Crystal record: MgAlSiN3 (P21)

MgAlSiN3 was modelled from CaAlSiN3 (P21; itself a constructed crystal) by replacing Ca by Mg.

How was it computed?
Structure relaxed by HSE06 in our DFT code. Also run on that structure: G0W0@HSE06 (VASP). Relaxed separately: r2SCAN (our DFT code).

Computing times, on virtual CPUs of a shared AMD EPYC server
Method | k-points | One run
HSE06 (our DFT code) | 3×3×3 | 44 s on 1 CPU
r2SCAN (our DFT code) | 6×5×6 | 57 s on 1 CPU
MS-B86bl (VASP) | 6×5×6 | not given
r2SCAN+rVV10 (our DFT code) | 6×5×6 | 34 s on 1 CPU
HSEsol (our DFT code) | 3×3×3 | 40 s on 1 CPU
G0W0@HSE06 (VASP) | 3×2×3 | not given
evGW0@r2SCAN (VASP) | 3×2×3 | not given
G0W0+BSE (VASP) | 5×5×5 | not given
One run is the wall time to compute the 12-atom cell from scratch, at fixed geometry with those k-points, plus any analysis of its bands, orbitals and charges, which differs between methods. Semilocal runs correct the energies, forces and stresses of HSE06 (our DFT code) and HSEsol (our DFT code) for a coarse k-mesh, and a single run's time leaves them out. The time of a method with +BSE in its name includes its semilocal bands and screening, but not the run whose gap it borrows.

The G0W0@HSE06 gap is rough, as its basis and k-mesh aren't fully converged. The HSE06 k-mesh is coarse, which can put its gap about 0.05 eV off.

Where are the atoms?
data_MgAlSiN3
_symmetry_space_group_name_H-M 'P21'
_symmetry_Int_Tables_number 4
_cell_length_a 5.443
_cell_length_b 4.896
_cell_length_c 5.455
_cell_angle_alpha 90
_cell_angle_beta 119.92
_cell_angle_gamma 90
loop_
_atom_site_label
_atom_site_fract_x
_atom_site_fract_y
_atom_site_fract_z
N1 0.8197 0.091 0.3681
N2 0.2154 0.0552 0.018
N3 0.4683 0.1159 0.6166
Al1 0.8302 0.4729 0.3344
Si1 0.4952 0.4753 0.6614
Mg1 0.1707 0.4873 0.0007

Mg has 4 N at 2.08 to 2.13 Å; Al has 4 N at 1.86 to 1.91 Å; Si has 4 N at 1.72 to 1.77 Å.

What does the calculation predict?
Property | HSE06 | G0W0@HSE06 | r2SCAN
Band gap (eV) | 5.55 | 6.47 | 4.78
Formation energy (eV/atom) | −1.338 | n/a | −1.456
Volume per atom (Å³) | 10.50 | n/a | 10.53
Harmonic-mean electron mass (m_e) | n/a | n/a | 0.344
Harmonic-mean hole mass (m_e) | n/a | n/a | 1.43

In HSE06 the gap is indirect. The self-consistent evGW0@r2SCAN in the program VASP gives a band gap of 6.25 eV. Excitons were added by the Bethe-Salpeter equation (G0W0+BSE, in VASP), on r2SCAN bands moved rigidly to the gap of G0W0@HSE06. The equation's k-mesh and limited bands can put its refractive index 5% off, or 10% near the absorption edge. Too narrow a borrowed gap puts the excitons too low by as much, and an index too high. In G0W0+BSE, the mean refractive index at 589 nm is 2.04.

What is known of its stability?
At 0 K, HSE06 finds no imaginary vibration at the zone centre.